Relaxed structures from a DFT study of atomic Cl adsorbed on bare Cu2O(111)

They can include metastable forms and reference structures, such as a clean host or a free molecule. Learned potentials proposed many of the starting structures, and made any amorphous part.

A slab (ClCu64O32, net moment 1 μB), relaxed in r2SCAN+rVV10 with the first 48 atoms held:
97
Lattice="11.9648 0 0 -5.9824 10.3618 0 0 0 26" pbc="T T F"
O 3.5 1.739 5
O 9.482 1.739 5
O 0.509 6.92 5
O 6.491 6.92 5
Cu -1.04 2.603 5.627
Cu 4.942 2.603 5.627
Cu -4.031 7.784 5.627
Cu 1.951 7.784 5.627
Cu 3.378 0.077 5.687
Cu 9.361 0.077 5.687
Cu 2.124 2.662 5.716
Cu 8.107 2.662 5.716
Cu 0.387 5.258 5.687
Cu 6.369 5.258 5.687
Cu -0.867 7.843 5.716
Cu 5.116 7.843 5.716
O 0.505 3.472 6.111
O 6.487 3.472 6.111
O -2.486 8.653 6.111
O 3.496 8.653 6.111
Cu -2.011 4.684 6.224
Cu 3.971 4.684 6.224
Cu -5.002 9.865 6.224
Cu 0.98 9.865 6.224
O -0.15 0.395 7.472
O 5.833 0.395 7.472
O -3.141 5.576 7.472
O 2.841 5.576 7.472
Cu 0.05 3.676 7.914
Cu 6.032 3.676 7.914
Cu -2.941 8.857 7.914
Cu 3.041 8.857 7.914
Cu 1.334 1.229 8.211
Cu 4.325 1.218 8.158
Cu 7.316 1.229 8.211
Cu 10.307 1.218 8.158
Cu -1.658 6.41 8.211
Cu 1.334 6.399 8.158
Cu 4.325 6.41 8.211
Cu 7.316 6.399 8.158
Cu 2.772 3.872 8.253
Cu 8.754 3.872 8.253
Cu -0.219 9.053 8.253
Cu 5.763 9.053 8.253
O 2.842 2.11 8.836
O 8.824 2.11 8.836
O -0.149 7.291 8.836
O 5.833 7.291 8.836
O -0.249 3.771 9.74
O 5.734 3.76 9.738
O -3.228 8.977 9.737
O 2.728 8.978 9.732
Cu 7.237 4.716 10.275
Cu 1.211 9.883 10.292
Cu 4.257 9.89 10.264
Cu 1.244 4.628 10.443
Cu 4.248 4.635 10.404
Cu -1.708 4.711 10.38
Cu -3.207 7.256 10.434
Cu 2.756 7.256 10.411
Cu -4.692 9.879 10.419
Cu -0.239 2.063 10.479
Cu 5.746 2.058 10.484
Cu -1.743 9.826 10.462
Cu 8.805 1.775 10.662
Cu 2.778 1.974 10.658
Cu 5.815 7.003 10.675
Cu -0.169 7.164 10.672
O 5.732 0.328 11.135
O 11.728 0.32 11.086
O 2.76 5.522 11.053
O 8.74 5.524 11.054
Cu 8.533 4.085 12.287
Cu 5.447 9.284 12.333
O 8.891 1.167 12.444
O 2.704 1.875 12.481
O 5.907 6.515 12.484
O -0.191 6.997 12.516
Cu 0.394 9.689 12.62
Cu 2.671 0.059 12.708
Cu 10.209 2.401 12.817
Cu 1.15 2.825 12.78
Cu 2.736 5.029 12.837
Cu -0.318 5.18 12.777
Cu 7.295 7.702 12.781
Cu -1.723 7.992 12.761
Cu 4.354 2.601 12.887
Cu 6.075 4.715 12.88
Cu 7.392 2.105 12.953
Cu 2.934 9.786 13.039
Cu 4.385 7.332 13.118
Cu 1.425 7.599 13.133
O -0.439 3.482 13.34
O -3.282 8.724 13.296
O 5.988 3.038 13.529
O 2.974 8.171 13.843
Cl 2.825 4.363 14.806

A slab (ClCu64O32, net moment 1 μB), relaxed in r2SCAN+rVV10 with the first 48 atoms held:
97
Lattice="11.9648 0 0 -5.9824 10.3618 0 0 0 26" pbc="T T F"
O 3.5 1.739 5
O 9.482 1.739 5
O 0.509 6.92 5
O 6.491 6.92 5
Cu -1.04 2.603 5.627
Cu 4.942 2.603 5.627
Cu -4.031 7.784 5.627
Cu 1.951 7.784 5.627
Cu 3.378 0.077 5.687
Cu 9.361 0.077 5.687
Cu 2.124 2.662 5.716
Cu 8.107 2.662 5.716
Cu 0.387 5.258 5.687
Cu 6.369 5.258 5.687
Cu -0.867 7.843 5.716
Cu 5.116 7.843 5.716
O 0.505 3.472 6.111
O 6.487 3.472 6.111
O -2.486 8.653 6.111
O 3.496 8.653 6.111
Cu -2.011 4.684 6.224
Cu 3.971 4.684 6.224
Cu -5.002 9.865 6.224
Cu 0.98 9.865 6.224
O -0.15 0.395 7.472
O 5.833 0.395 7.472
O -3.141 5.576 7.472
O 2.841 5.576 7.472
Cu 0.05 3.676 7.914
Cu 6.032 3.676 7.914
Cu -2.941 8.857 7.914
Cu 3.041 8.857 7.914
Cu 1.334 1.229 8.211
Cu 4.325 1.218 8.158
Cu 7.316 1.229 8.211
Cu 10.307 1.218 8.158
Cu -1.658 6.41 8.211
Cu 1.334 6.399 8.158
Cu 4.325 6.41 8.211
Cu 7.316 6.399 8.158
Cu 2.772 3.872 8.253
Cu 8.754 3.872 8.253
Cu -0.219 9.053 8.253
Cu 5.763 9.053 8.253
O 2.842 2.11 8.836
O 8.824 2.11 8.836
O -0.149 7.291 8.836
O 5.833 7.291 8.836
O -0.249 3.796 9.734
O 5.709 3.796 9.731
O -3.249 8.948 9.737
O 2.732 8.943 9.738
Cu -1.757 4.719 10.282
Cu 1.29 4.693 10.272
Cu 1.252 9.917 10.289
Cu -0.241 2.072 10.412
Cu 5.726 2.075 10.431
Cu 7.191 4.681 10.409
Cu -4.723 9.821 10.449
Cu 4.239 9.8 10.394
Cu -1.772 9.875 10.365
Cu 4.245 4.658 10.472
Cu -3.216 7.238 10.473
Cu 2.756 7.242 10.487
Cu 8.707 1.827 10.673
Cu 2.727 1.971 10.668
Cu -0.272 6.952 10.658
Cu 5.777 7.149 10.658
O 5.716 0.344 11.052
O 11.703 0.338 11.055
O 2.744 5.512 11.131
O 8.71 5.497 11.089
Cu 9.011 4.108 12.343
Cu -0.058 9.263 12.282
O -0.402 6.34 12.437
O 8.548 1.346 12.479
O 2.676 1.795 12.512
O 5.772 7.048 12.482
Cu 2.106 4.48 12.599
Cu 5.795 5.232 12.704
Cu 7.156 2.526 12.775
Cu 4.203 2.8 12.762
Cu -1.723 7.57 12.809
Cu 7.344 7.974 12.765
Cu 5.666 10.186 12.832
Cu -3.167 10.341 12.769
Cu 1.09 7.289 12.95
Cu 4.141 7.809 12.904
Cu 2.402 9.909 12.88
Cu -0.431 4.599 13.037
Cu 10.072 2.154 13.123
Cu 1.064 2.403 13.128
O 5.76 3.536 13.295
O -3.043 8.645 13.339
O 2.489 8.229 13.522
O -0.476 2.986 13.847
Cl 5.492 9.512 14.794

A slab (ClCu64O32, net moment 1 μB), relaxed in r2SCAN+rVV10 with the first 48 atoms held:
97
Lattice="11.9648 0 0 -5.9824 10.3618 0 0 0 26" pbc="T T F"
O 3.5 1.739 5
O 9.482 1.739 5
O 0.509 6.92 5
O 6.491 6.92 5
Cu -1.04 2.603 5.627
Cu 4.942 2.603 5.627
Cu -4.031 7.784 5.627
Cu 1.951 7.784 5.627
Cu 3.378 0.077 5.687
Cu 9.361 0.077 5.687
Cu 2.124 2.662 5.716
Cu 8.107 2.662 5.716
Cu 0.387 5.258 5.687
Cu 6.369 5.258 5.687
Cu -0.867 7.843 5.716
Cu 5.116 7.843 5.716
O 0.505 3.472 6.111
O 6.487 3.472 6.111
O -2.486 8.653 6.111
O 3.496 8.653 6.111
Cu -2.011 4.684 6.224
Cu 3.971 4.684 6.224
Cu -5.002 9.865 6.224
Cu 0.98 9.865 6.224
O -0.15 0.395 7.472
O 5.833 0.395 7.472
O -3.141 5.576 7.472
O 2.841 5.576 7.472
Cu 0.05 3.676 7.914
Cu 6.032 3.676 7.914
Cu -2.941 8.857 7.914
Cu 3.041 8.857 7.914
Cu 1.334 1.229 8.211
Cu 4.325 1.218 8.158
Cu 7.316 1.229 8.211
Cu 10.307 1.218 8.158
Cu -1.658 6.41 8.211
Cu 1.334 6.399 8.158
Cu 4.325 6.41 8.211
Cu 7.316 6.399 8.158
Cu 2.772 3.872 8.253
Cu 8.754 3.872 8.253
Cu -0.219 9.053 8.253
Cu 5.763 9.053 8.253
O 2.842 2.11 8.836
O 8.824 2.11 8.836
O -0.149 7.291 8.836
O 5.833 7.291 8.836
O -0.212 3.76 9.738
O 5.702 3.786 9.73
O -3.253 8.973 9.729
O 2.715 8.994 9.727
Cu -1.721 4.731 10.24
Cu 4.261 9.878 10.247
Cu 7.186 4.71 10.341
Cu 1.206 9.896 10.293
Cu 1.283 4.66 10.374
Cu 4.242 4.683 10.435
Cu -3.235 7.259 10.436
Cu 2.742 7.278 10.405
Cu -1.794 9.897 10.395
Cu -0.146 2.048 10.496
Cu 5.73 2.075 10.458
Cu -4.699 9.863 10.468
Cu 8.558 1.772 10.654
Cu 2.76 1.956 10.668
Cu -0.283 7.006 10.685
Cu 5.728 7.173 10.665
O 8.717 5.51 11.007
O 5.707 0.337 11.084
O 11.71 0.292 11.099
O 2.74 5.563 11.081
Cu 8.87 4.054 12.218
Cu -0.057 9.306 12.35
O 8.415 1.173 12.465
O 2.764 1.905 12.497
O -0.464 6.484 12.498
O 5.654 7.09 12.51
Cu -0.55 4.634 12.598
Cu 4.962 9.806 12.618
Cu 2.842 0.09 12.734
Cu 10.028 2.015 12.743
O -0.338 2.826 12.652
Cu 4.36 2.784 12.765
Cu 5.739 5.271 12.78
Cu -1.834 7.686 12.801
Cu 7.215 8.038 12.765
Cu 7.172 2.463 12.855
Cu 2.822 5.145 12.894
Cu 1.044 7.344 13.117
Cu 4.021 7.656 13.112
Cu 2.466 9.797 13.068
Cu 1.39 3.059 13.324
O -3.187 8.747 13.317
O 5.875 3.577 13.356
O 2.462 8.17 13.852
Cl 2.459 4.333 14.838

A slab (ClCu64O32, net moment 1 μB), relaxed in r2SCAN+rVV10 with the first 48 atoms held:
97
Lattice="11.9648 0 0 -5.9824 10.3618 0 0 0 26" pbc="T T F"
O 3.5 1.739 5
O 9.482 1.739 5
O 0.509 6.92 5
O 6.491 6.92 5
Cu -1.04 2.603 5.627
Cu 4.942 2.603 5.627
Cu -4.031 7.784 5.627
Cu 1.951 7.784 5.627
Cu 3.378 0.077 5.687
Cu 9.361 0.077 5.687
Cu 2.124 2.662 5.716
Cu 8.107 2.662 5.716
Cu 0.387 5.258 5.687
Cu 6.369 5.258 5.687
Cu -0.867 7.843 5.716
Cu 5.116 7.843 5.716
O 0.505 3.472 6.111
O 6.487 3.472 6.111
O -2.486 8.653 6.111
O 3.496 8.653 6.111
Cu -2.011 4.684 6.224
Cu 3.971 4.684 6.224
Cu -5.002 9.865 6.224
Cu 0.98 9.865 6.224
O -0.15 0.395 7.472
O 5.833 0.395 7.472
O -3.141 5.576 7.472
O 2.841 5.576 7.472
Cu 0.05 3.676 7.914
Cu 6.032 3.676 7.914
Cu -2.941 8.857 7.914
Cu 3.041 8.857 7.914
Cu 1.334 1.229 8.211
Cu 4.325 1.218 8.158
Cu 7.316 1.229 8.211
Cu 10.307 1.218 8.158
Cu -1.658 6.41 8.211
Cu 1.334 6.399 8.158
Cu 4.325 6.41 8.211
Cu 7.316 6.399 8.158
Cu 2.772 3.872 8.253
Cu 8.754 3.872 8.253
Cu -0.219 9.053 8.253
Cu 5.763 9.053 8.253
O 2.842 2.11 8.836
O 8.824 2.11 8.836
O -0.149 7.291 8.836
O 5.833 7.291 8.836
O -0.256 3.821 9.734
O 5.727 3.803 9.728
O 2.725 8.93 9.736
O -3.258 8.987 9.735
Cu -1.756 4.749 10.291
Cu 1.301 4.676 10.283
Cu 1.243 9.899 10.287
Cu -0.251 2.097 10.403
Cu 5.739 2.087 10.434
Cu 7.195 4.721 10.386
Cu 4.229 9.806 10.368
Cu -4.731 9.86 10.442
Cu -1.773 9.889 10.379
Cu 4.258 4.642 10.483
Cu 2.772 7.221 10.46
Cu -3.24 7.276 10.461
Cu 8.722 1.783 10.67
Cu 2.735 2.092 10.669
Cu -0.33 7.011 10.666
Cu 5.761 7.149 10.662
O 5.721 0.354 11.048
O 11.679 0.36 11.027
O 2.756 5.496 11.128
O 8.708 5.537 11.078
Cu 8.933 4.107 12.305
Cu -0.024 9.336 12.335
O 8.588 1.244 12.469
O 2.657 2.062 12.514
O -0.569 6.495 12.465
O 5.763 7.062 12.493
Cu 2.719 0.234 12.74
Cu 4.292 2.892 12.739
Cu 1.876 4.872 12.698
Cu 5.872 5.241 12.707
Cu 7.222 2.452 12.783
Cu -1.849 7.777 12.783
Cu 7.261 8.114 12.757
Cu 5.712 10.29 12.824
Cu 4.084 7.704 12.91
Cu 2.407 9.816 12.914
Cu 0.996 7.298 13.01
Cu 10.052 2.177 13.101
Cu 1.016 2.635 13.092
Cu -0.574 4.754 13.059
O 5.886 3.537 13.289
O -3.154 8.888 13.275
O 2.46 8.139 13.578
O -0.561 3.119 13.815
Cl 5.533 9.688 14.805
